Relaxed surfaces of InGaBi2 (I-42d)

Miller indices refer to the conventional cell with roughly a = 6.5 Å, c = 12.9 Å. A slab's termination, or an adsorbate's site, needn't be the most stable one. Unless it was free, the lattice is the bulk crystal's, which may come from another functional.

A (110) slab (12 Bi, 6 Ga and 6 In atoms), relaxed in PBEsol:
24
Lattice="7.9705 0 0 -2.613 7.53 0 0 0 26.2097" pbc="T T F"
Bi -1.39 6.519 6.915
Bi 3.987 2.992 7.12
In 3.657 0.206 7.94
Ga 6.39 4.011 7.955
In -2.505 7.436 9.443
Ga 2.797 3.677 9.488
Bi 0.174 2.822 9.651
Bi 2.759 6.417 9.862
Bi 4.001 2.688 11.773
Bi -1.159 6.632 11.925
In -1.257 3.719 12.044
Ga 1.462 7.476 12.064
Ga -2.523 7.476 14.145
In 2.728 3.719 14.166
Bi 2.827 6.632 14.284
Bi 0.016 2.688 14.437
Bi -1.227 6.417 16.347
Bi 4.159 2.822 16.559
Ga -1.189 3.677 16.722
In 1.48 7.436 16.767
In 7.642 0.206 18.269
Ga 2.405 4.011 18.255
Bi 0.002 2.992 19.09
Bi 2.596 6.519 19.294

A (102) slab (20 Bi, 10 Ga and 10 In atoms), relaxed in PBEsol:
40
Lattice="6.5347 0 0 0 18.4261 0 0 0 23.8702" pbc="T T F"
Bi 4.843 2.455 6.945
Bi 4.953 6.904 7.046
Bi 4.647 16.106 7.07
Bi 4.757 11.343 7.176
In 6.15 0.032 7.85
Ga 6.169 4.626 7.903
In 6.166 13.777 7.906
Ga 6.185 9.156 7.964
In 3.475 2.299 9.518
In 3.443 6.887 9.54
Ga 3.478 16.112 9.542
Bi 1.787 9.289 9.613
Ga 3.439 11.5 9.568
Bi 1.937 13.814 9.63
Bi 1.66 4.584 9.701
Bi 1.82 18.319 9.706
Bi 4.99 16.223 11.849
Bi 5.13 2.275 11.935
Bi 4.852 11.488 11.935
In 0.095 13.81 11.891
Ga 0.139 18.416 11.88
Ga 0.139 4.559 11.99
Bi 4.99 6.753 12.022
In 0.095 9.166 11.979
Bi 1.82 4.657 14.164
Bi 1.937 9.162 14.24
Bi 1.66 18.392 14.169
Ga 3.478 6.864 14.328
Ga 3.439 11.476 14.302
Bi 1.787 13.687 14.257
In 3.443 16.089 14.33
In 3.475 2.251 14.352
Ga 6.185 13.82 15.906
In 6.15 4.518 16.021
In 6.166 9.199 15.964
Ga 6.169 18.35 15.967
Bi 4.757 11.633 16.694
Bi 4.647 6.87 16.8
Bi 4.953 16.072 16.824
Bi 4.843 2.095 16.925

A (101) slab (24 Bi, 12 Ga and 12 In atoms), relaxed in PBEsol:
48
Lattice="6.5347 0 0 0 14.5401 0 0 0 31.9726" pbc="T T F"
Bi 5.481 13.052 7.546
Bi 1.24 0.34 8.519
Bi 4.812 7.948 8.541
In 6.224 10.501 8.704
Ga 3.384 13.286 9.376
In 1.769 3.437 9.454
Bi 5.008 3.507 9.87
Ga 6.187 6.028 9.93
Bi 2.109 10.941 10.199
Ga 3.456 8.629 10.831
Ga 0.027 1.314 10.855
Bi 1.839 6.49 11.5
Bi 4.806 13.917 11.644
In 0.103 11.712 12.211
In 3.532 4.205 12.332
Bi 1.573 2.121 13.027
Bi 4.927 9.449 13.005
In 0.151 7.257 13.756
In 3.265 14.498 14.007
Bi 5.014 5.051 14.681
Bi 1.619 12.211 14.661
Ga 0.079 2.9 15.205
Ga 3.372 10.153 15.167
Bi 1.928 7.938 15.94
Bi 5.195 0.693 16.033
Ga 3.347 5.731 16.768
Ga 0.104 13.018 16.805
Bi 1.747 3.579 17.291
Bi 4.886 10.96 17.311
In 6.533 8.673 17.965
In 3.418 1.373 18.216
Bi 4.841 6.509 18.946
Bi 1.66 13.721 18.967
In 0.265 4.425 19.641
In 3.371 11.458 19.761
Bi 1.538 9.254 20.329
Bi 5.106 2.141 20.472
Ga 0.188 0.001 21.142
Ga 3.294 7.317 21.117
Bi 5.376 12.229 21.774
Ga 2.92 2.602 22.043
Bi 1.74 5.123 22.102
In 5.036 5.193 22.519
Ga 0.117 9.884 22.597
In 2.956 12.67 23.269
Bi 1.545 0.682 23.431
Bi 4.507 8.29 23.453
Bi 2.214 10.119 24.427

A (001) slab (8 Bi, 4 Ga and 4 In atoms), relaxed in PBEsol with the first 6 atoms held:
16
Lattice="6.5347 0 0 0 6.5347 0 0 0 27.4489" pbc="T T F"
Bi 4.901 1.494 12.101
Bi 1.634 5.041 12.101
Ga 0 0 13.724
In 3.267 3.267 13.724
Bi 1.494 1.634 15.348
Bi 5.041 4.901 15.348
In 0 0 8.818
Bi 2.107 1.925 8.77
Bi 4.428 4.61 8.77
Ga 3.267 0 10.448
In 0 3.267 10.429
In 3.267 0 17.01
Ga 0 3.267 16.984
Bi 5.206 1.515 18.726
Ga 3.267 3.267 18.728
Bi 1.329 5.02 18.726
